Relaxed structures from a DFT study of the ligand transfer F* + SiCl2(CH3)2 → Cl* + SiFCl(CH3)2, which hands Cl to a top Zr atom (originally bonded to 5 F and 3 O) on fluorinated monoclinic ZrO2(-111), with 18.0 F per nm²

They can include metastable forms and reference structures, such as a clean host or a free molecule. Learned potentials proposed many of the starting structures, and made any amorphous part.

A slab (C2Cl2F48H6O48SiZr36), relaxed in r2SCAN+rVV10 with the first 48 atoms held:
143
Lattice="11.9703 0 0 -4.9808 11.1149 0 0 0 30" pbc="T T F"
F 9.416 1.998 6.005
F 3.769 5.708 6.004
F -1.879 9.416 6
F 6.556 1.361 6.582
F 0.907 5.067 6.582
F 7.224 8.771 6.582
F 2.499 2.951 6.812
F 8.819 6.657 6.812
F 3.168 10.36 6.813
F -0.054 2.424 6.918
F 6.268 6.127 6.92
F 0.618 9.832 6.919
F 1.662 0.015 7.116
F 7.983 3.722 7.116
F 2.332 7.427 7.116
F 10.669 0.321 7.457
F 5.018 4.027 7.457
F -0.633 7.733 7.457
Zr 9.733 2.516 7.792
Zr 4.082 6.221 7.793
Zr -1.568 9.925 7.79
O 4.276 0.652 7.855
O -1.375 4.358 7.854
O 4.945 8.062 7.856
Zr 6.382 0.217 8.083
Zr 0.73 3.923 8.081
Zr 7.05 7.628 8.082
Zr 3.832 2.529 8.253
Zr -1.818 6.235 8.253
Zr 4.502 9.94 8.254
F 8.421 0.907 8.529
F 2.77 4.612 8.528
F -2.88 8.319 8.529
Zr 0.496 0.382 8.725
Zr 6.815 4.087 8.724
Zr 1.165 7.793 8.724
F 1.828 2.098 8.913
F 8.149 5.802 8.914
F 2.499 9.507 8.915
O 5.924 2.207 8.965
O 0.273 5.912 8.964
O 6.593 9.617 8.966
O -0.662 2.122 9.224
O 5.658 5.827 9.225
O 0.008 9.533 9.225
O 8.57 3.279 9.473
O 2.92 6.984 9.473
O -2.73 10.69 9.473
O 3.849 2.962 10.203
O -1.795 6.672 10.195
O 4.522 10.37 10.205
O 6.661 0.25 10.529
O 1.008 3.95 10.522
O 7.325 7.65 10.511
O 0.222 0.288 10.842
O 6.547 3.99 10.841
O 0.892 7.698 10.84
Zr 5.539 2.032 11.146
Zr -0.086 5.725 11.126
Zr 6.231 9.427 11.132
O 4.247 0.464 11.308
Zr -0.282 2.365 11.338
O -1.405 4.169 11.299
Zr 6.031 6.065 11.329
O 4.925 7.87 11.316
Zr 0.389 9.779 11.345
Zr 8.614 3.544 11.531
O 4.062 5.446 11.541
Zr 2.954 7.247 11.543
Zr -2.694 10.951 11.546
O 9.716 1.733 11.565
O -1.571 9.147 11.577
Zr -2.875 7.585 11.741
Zr 8.428 0.16 11.751
Zr 2.785 3.883 11.769
O 1.781 1.906 12.031
O 8.095 5.612 12.027
O 2.444 9.314 12.036
O 7.319 1.96 12.398
O 1.669 5.667 12.384
O -3.975 9.364 12.364
O 4.498 2.959 12.703
O -1.182 6.624 12.676
O 5.149 10.323 12.704
O -0.249 2.661 13.392
O 6.033 6.257 13.4
O 0.448 10.102 13.41
O 3.335 7.501 13.646
O 2.65 0.08 13.663
O 8.946 3.777 13.66
F 0.176 0.114 13.935
O 2.384 3.696 13.914
O -3.257 7.385 13.885
O 3.086 11.075 13.907
F 0.819 7.533 13.95
Zr 1.493 1.825 14.131
Zr 7.804 5.525 14.132
F 6.491 3.761 14.189
Zr 2.178 9.218 14.158
F 6.238 8.635 14.335
F -0.122 4.988 14.36
F 5.536 1.372 14.462
Zr -1.182 7.059 14.621
Zr 7.684 1.956 14.655
Zr 4.433 3.383 14.715
Zr 5.201 10.75 14.654
Zr 1.92 5.705 14.787
Zr -3.67 9.375 14.778
O 9.747 1.533 14.864
O -1.557 8.956 14.938
O 3.999 5.296 15.016
Zr -1.415 3.392 15.123
Zr 4.893 7.099 15.108
Zr -0.737 10.819 15.115
F 3.231 1.849 15.44
F -2.379 5.556 15.425
F 3.99 9.267 15.431
F 0.309 2.152 15.751
F 6.676 5.961 15.759
F 1.004 9.591 15.763
F 2.668 7.243 15.935
F 8.452 3.35 15.992
F 6.66 10.257 15.996
F -2.832 10.806 16.001
F 0.163 6.654 16.06
F 7.317 0.928 16.219
F 1.758 4.544 16.282
F 8.219 8.185 16.266
F 5.429 3.149 16.351
F 4.58 0.189 16.912
F -1.054 3.93 16.893
F 5.149 7.567 16.922
Cl 9.91 0.5 17.828
H 1.83 10.066 17.914
H 6.838 2.032 18.366
H 3.092 9.054 18.656
C 2.424 9.902 18.813
Si 8.352 0.309 19.23
C 7.402 1.885 19.287
H 8.069 2.736 19.435
H 1.744 9.658 19.632
H 6.701 1.852 20.123
Cl 9.325 0.04 21.019

A slab (C2Cl2F48H6O48SiZr36), relaxed in r2SCAN+rVV10 with the first 48 atoms held:
143
Lattice="11.9703 0 0 -4.9808 11.1149 0 0 0 30" pbc="T T F"
F 9.416 1.998 6.005
F 3.769 5.708 6.004
F -1.879 9.416 6
F 6.556 1.361 6.582
F 0.907 5.067 6.582
F 7.224 8.771 6.582
F 2.499 2.951 6.812
F 8.819 6.657 6.812
F 3.168 10.36 6.813
F -0.054 2.424 6.918
F 6.268 6.127 6.92
F 0.618 9.832 6.919
F 1.662 0.015 7.116
F 7.983 3.722 7.116
F 2.332 7.427 7.116
F 10.669 0.321 7.457
F 5.018 4.027 7.457
F -0.633 7.733 7.457
Zr 9.733 2.516 7.792
Zr 4.082 6.221 7.793
Zr -1.568 9.925 7.79
O 4.276 0.652 7.855
O -1.375 4.358 7.854
O 4.945 8.062 7.856
Zr 6.382 0.217 8.083
Zr 0.73 3.923 8.081
Zr 7.05 7.628 8.082
Zr 3.832 2.529 8.253
Zr -1.818 6.235 8.253
Zr 4.502 9.94 8.254
F 8.421 0.907 8.529
F 2.77 4.612 8.528
F -2.88 8.319 8.529
Zr 0.496 0.382 8.725
Zr 6.815 4.087 8.724
Zr 1.165 7.793 8.724
F 1.828 2.098 8.913
F 8.149 5.802 8.914
F 2.499 9.507 8.915
O 5.924 2.207 8.965
O 0.273 5.912 8.964
O 6.593 9.617 8.966
O -0.662 2.122 9.224
O 5.658 5.827 9.225
O 0.008 9.533 9.225
O 8.57 3.279 9.473
O 2.92 6.984 9.473
O -2.73 10.69 9.473
O 3.849 2.962 10.203
O -1.795 6.672 10.195
O 4.522 10.37 10.205
O 6.661 0.249 10.529
O 1.008 3.949 10.522
O 7.325 7.65 10.511
O 0.222 0.288 10.841
O 6.547 3.989 10.841
O 0.892 7.698 10.84
Zr 5.539 2.032 11.146
Zr -0.086 5.724 11.126
Zr 6.232 9.427 11.132
O 4.247 0.464 11.308
Zr -0.282 2.366 11.338
O -1.405 4.169 11.298
Zr 6.031 6.065 11.329
O 4.925 7.87 11.316
Zr 0.39 9.779 11.346
Zr 8.615 3.544 11.53
O 4.062 5.446 11.541
Zr 2.954 7.247 11.544
Zr -2.694 10.95 11.546
O 9.716 1.733 11.566
O -1.57 9.147 11.578
Zr -2.874 7.584 11.741
Zr 8.428 0.158 11.751
Zr 2.786 3.883 11.769
O 1.781 1.906 12.031
O 8.095 5.611 12.027
O 2.444 9.314 12.037
O 7.319 1.959 12.397
O 1.669 5.667 12.384
O -3.974 9.363 12.363
O 4.498 2.959 12.702
O -1.182 6.623 12.676
O 5.149 10.323 12.704
O -0.249 2.664 13.392
O 6.034 6.257 13.4
O 0.449 10.104 13.411
O 3.333 7.5 13.645
O 2.649 0.079 13.663
O 8.946 3.777 13.66
F 0.175 0.115 13.933
O 2.384 3.697 13.914
O -3.257 7.385 13.884
O 3.087 11.074 13.909
F 0.818 7.534 13.95
Zr 1.493 1.825 14.131
Zr 7.805 5.524 14.133
F 6.49 3.76 14.193
Zr 2.178 9.217 14.161
F 6.241 8.636 14.334
F -0.122 4.99 14.363
F 5.535 1.376 14.463
Zr 7.687 1.957 14.648
Zr -1.182 7.059 14.622
Zr 4.43 3.385 14.716
Zr 5.202 10.75 14.656
Zr 1.921 5.707 14.787
Zr -3.668 9.376 14.777
O 9.749 1.534 14.864
O -1.555 8.956 14.937
O 3.997 5.298 15.015
Zr -1.414 3.392 15.125
Zr 4.894 7.1 15.107
Zr -0.736 10.821 15.113
F 3.229 1.849 15.438
F -2.378 5.555 15.426
F 3.993 9.261 15.427
F 0.31 2.154 15.751
F 6.678 5.957 15.76
F 1.008 9.597 15.767
F 2.665 7.247 15.934
F 8.454 3.35 15.991
F 6.665 10.258 15.994
F -2.831 10.806 16.001
F 0.162 6.66 16.062
F 7.315 0.939 16.218
F 1.757 4.546 16.282
F 8.221 8.184 16.264
F 5.414 3.157 16.359
F 4.578 0.196 16.91
F -1.06 3.922 16.899
F 5.151 7.562 16.92
Cl 9.893 0.414 17.818
H 1.704 10.248 17.979
H 6.916 2.243 18.267
H 2.852 9.204 18.85
C 2.26 10.118 18.907
Si 8.317 0.464 19.217
C 7.52 2.123 19.166
H 8.271 2.914 19.197
H 1.541 10.014 19.723
H 6.872 2.233 20.039
Cl 9.269 0.238 21.023

A slab (C2Cl2F48H6O48SiZr36), relaxed in r2SCAN+rVV10 with the first 48 atoms held:
143
Lattice="11.9703 0 0 -4.9808 11.1149 0 0 0 30" pbc="T T F"
F 9.416 1.998 6.005
F 3.769 5.708 6.004
F -1.879 9.416 6
F 6.556 1.361 6.582
F 0.907 5.067 6.582
F 7.224 8.771 6.582
F 2.499 2.951 6.812
F 8.819 6.657 6.812
F 3.168 10.36 6.813
F -0.054 2.424 6.918
F 6.268 6.127 6.92
F 0.618 9.832 6.919
F 1.662 0.015 7.116
F 7.983 3.722 7.116
F 2.332 7.427 7.116
F 10.669 0.321 7.457
F 5.018 4.027 7.457
F -0.633 7.733 7.457
Zr 9.733 2.516 7.792
Zr 4.082 6.221 7.793
Zr -1.568 9.925 7.79
O 4.276 0.652 7.855
O -1.375 4.358 7.854
O 4.945 8.062 7.856
Zr 6.382 0.217 8.083
Zr 0.73 3.923 8.081
Zr 7.05 7.628 8.082
Zr 3.832 2.529 8.253
Zr -1.818 6.235 8.253
Zr 4.502 9.94 8.254
F 8.421 0.907 8.529
F 2.77 4.612 8.528
F -2.88 8.319 8.529
Zr 0.496 0.382 8.725
Zr 6.815 4.087 8.724
Zr 1.165 7.793 8.724
F 1.828 2.098 8.913
F 8.149 5.802 8.914
F 2.499 9.507 8.915
O 5.924 2.207 8.965
O 0.273 5.912 8.964
O 6.593 9.617 8.966
O -0.662 2.122 9.224
O 5.658 5.827 9.225
O 0.008 9.533 9.225
O 8.57 3.279 9.473
O 2.92 6.984 9.473
O -2.73 10.69 9.473
O 3.852 2.962 10.199
O -1.798 6.673 10.197
O 4.521 10.373 10.203
O 6.659 0.242 10.52
O 1.006 3.946 10.512
O 7.323 7.655 10.511
O 0.223 0.289 10.84
O 6.544 3.99 10.84
O 0.893 7.698 10.839
Zr 5.558 2.02 11.128
Zr -0.093 5.725 11.125
Zr 6.226 9.43 11.129
O 4.253 0.462 11.314
Zr -0.286 2.363 11.336
O -1.401 4.167 11.3
Zr 6.034 6.067 11.334
O 4.921 7.871 11.315
Zr 0.388 9.771 11.34
Zr 8.609 3.542 11.543
Zr 2.955 7.245 11.544
Zr -2.693 10.95 11.543
O 9.72 1.736 11.564
O 4.068 5.44 11.558
O -1.578 9.147 11.564
Zr 2.769 3.884 11.749
Zr -2.88 7.589 11.745
Zr 8.422 0.174 11.759
O 1.78 1.907 12.033
O 8.094 5.618 12.024
O 2.449 9.312 12.037
O 7.324 1.957 12.38
O 1.668 5.662 12.369
O -3.979 9.369 12.367
O 4.48 2.94 12.683
O -1.176 6.636 12.681
O 5.146 10.339 12.697
O -0.248 2.641 13.399
O 6.055 6.308 13.403
O 0.416 10.025 13.408
O 2.665 0.085 13.66
O 8.995 3.816 13.653
O 3.331 7.482 13.661
O 2.401 3.695 13.902
O -3.252 7.398 13.893
O 3.061 11.085 13.904
F 0.178 0.109 13.955
F 6.508 3.797 13.978
F 0.845 7.502 13.97
Zr 1.51 1.822 14.138
Zr 7.829 5.53 14.136
Zr 2.178 9.22 14.152
F 5.54 1.277 14.349
F 6.225 8.665 14.343
F -0.104 4.983 14.358
Zr 4.496 3.362 14.629
Zr -1.161 7.062 14.627
Zr 5.173 10.767 14.64
Zr 7.596 1.96 14.781
Zr 1.943 5.677 14.797
Zr -3.704 9.378 14.794
O 9.697 1.541 14.915
O 4.047 5.24 15.026
O -1.594 8.945 15.004
Zr -1.419 3.381 15.1
Zr 4.906 7.082 15.103
Zr -0.744 10.79 15.103
F 3.29 1.881 15.434
F -2.365 5.585 15.439
F 3.977 9.274 15.433
F 0.319 2.155 15.746
F 6.666 5.878 15.756
F 1.006 9.577 15.762
F 8.434 3.414 15.979
F 2.739 7.161 15.975
F 6.576 10.303 16.032
F -2.884 10.854 15.98
F 5.838 2.938 16.067
F 0.186 6.642 16.066
F 7.404 0.798 16.265
F 1.774 4.514 16.293
F 8.128 8.203 16.281
F 4.565 0.202 16.887
F -1.032 3.954 16.868
F 5.233 7.592 16.89
Cl 9.878 0.994 18.071
H 1.055 2.531 18.087
H 1.239 0.765 18.174
C 0.996 1.662 18.745
Si -0.681 1.552 19.503
H 1.739 1.774 19.539
H -1.335 3.898 19.497
C -1.285 3.12 20.261
H 9.693 2.989 20.694
Cl 11.285 0.05 20.905
H -0.604 3.445 21.049

A slab (ClF47O48Zr36), relaxed in r2SCAN+rVV10 with the first 48 atoms held:
132
Lattice="11.9703 0 0 -4.9808 11.1149 0 0 0 30" pbc="T T F"
F 9.416 1.998 6.005
F 3.769 5.708 6.004
F -1.879 9.416 6
F 6.556 1.361 6.582
F 0.907 5.067 6.582
F 7.224 8.771 6.582
F 2.499 2.951 6.812
F 8.819 6.657 6.812
F 3.168 10.36 6.813
F -0.054 2.424 6.918
F 6.268 6.127 6.92
F 0.618 9.832 6.919
F 1.662 0.015 7.116
F 7.983 3.722 7.116
F 2.332 7.427 7.116
F 10.669 0.321 7.457
F 5.018 4.027 7.457
F -0.633 7.733 7.457
Zr 9.733 2.516 7.792
Zr 4.082 6.221 7.793
Zr -1.568 9.925 7.79
O 4.276 0.652 7.855
O -1.375 4.358 7.854
O 4.945 8.062 7.856
Zr 6.382 0.217 8.083
Zr 0.73 3.923 8.081
Zr 7.05 7.628 8.082
Zr 3.832 2.529 8.253
Zr -1.818 6.235 8.253
Zr 4.502 9.94 8.254
F 8.421 0.907 8.529
F 2.77 4.612 8.528
F -2.88 8.319 8.529
Zr 0.496 0.382 8.725
Zr 6.815 4.087 8.724
Zr 1.165 7.793 8.724
F 1.828 2.098 8.913
F 8.149 5.802 8.914
F 2.499 9.507 8.915
O 5.924 2.207 8.965
O 0.273 5.912 8.964
O 6.593 9.617 8.966
O -0.662 2.122 9.224
O 5.658 5.827 9.225
O 0.008 9.533 9.225
O 8.57 3.279 9.473
O 2.92 6.984 9.473
O -2.73 10.69 9.473
O 3.851 2.94 10.199
O -1.806 6.683 10.195
O 4.512 10.35 10.232
O 1.006 3.943 10.494
O 7.318 7.679 10.529
O 6.674 0.23 10.56
O 0.228 0.287 10.846
O 6.541 3.973 10.838
O 0.888 7.698 10.834
Zr 5.568 2.007 11.13
Zr -0.114 5.733 11.128
O -1.4 4.158 11.242
Zr 6.215 9.441 11.169
O 4.261 0.456 11.34
Zr -0.301 2.362 11.294
Zr 6.035 6.068 11.33
O 4.925 7.871 11.363
Zr 0.397 9.758 11.362
O 9.708 1.735 11.483
Zr 8.611 3.538 11.528
O 4.057 5.433 11.527
Zr 2.948 7.242 11.531
Zr -2.686 10.939 11.549
O -1.589 9.147 11.552
Zr 2.768 3.889 11.719
Zr 8.443 0.159 11.829
Zr -2.879 7.58 11.763
O 1.765 1.928 12.042
O 8.064 5.627 11.99
O 2.453 9.269 12.079
O 1.646 5.657 12.349
O 7.332 1.944 12.41
O -3.977 9.386 12.419
O 4.488 2.956 12.679
O -1.192 6.614 12.688
O 5.166 10.378 12.776
O -0.286 2.631 13.387
O 6.025 6.205 13.405
O 0.384 9.932 13.427
O 9.142 3.992 13.559
O 2.659 0.127 13.656
O 3.307 7.368 13.655
O 2.424 3.732 13.887
O -3.286 7.343 13.915
F 6.541 3.741 13.989
F 0.775 7.424 14.043
O 2.956 10.976 13.957
F 0.145 0.186 14.134
Zr 1.528 1.85 14.119
Zr 7.828 5.495 14.132
Zr 2.137 9.109 14.22
F 5.469 1.219 14.296
O 9.497 1.615 14.295
F 6.243 8.568 14.268
F -0.113 5.002 14.494
Zr 4.495 3.384 14.618
Zr 1.983 5.696 14.719
Zr -1.242 7.018 14.69
Zr 5.108 10.871 14.748
Zr 7.473 1.84 14.756
Zr -3.768 9.337 14.834
Zr 10.506 3.256 14.963
O -1.666 8.933 14.976
O 4.048 5.246 15.095
Zr 4.932 7.078 15.08
Zr -0.795 10.747 15.094
F 3.272 1.924 15.425
F 4.027 9.221 15.384
F -2.362 5.474 15.549
F 0.548 2.716 15.692
F 8.419 3.349 15.831
F 6.677 5.867 15.763
F 0.96 9.594 15.794
F 2.561 7.333 15.879
F 5.823 2.835 16.046
F 6.516 10.073 16.044
F -2.936 10.851 15.974
F 7.542 0.723 16.296
F -0.121 6.809 16.262
F 8.153 8.117 16.298
F 1.777 4.814 16.377
F 4.538 0.244 16.85
Cl 10.441 1.479 16.863
F 5.134 7.485 16.91
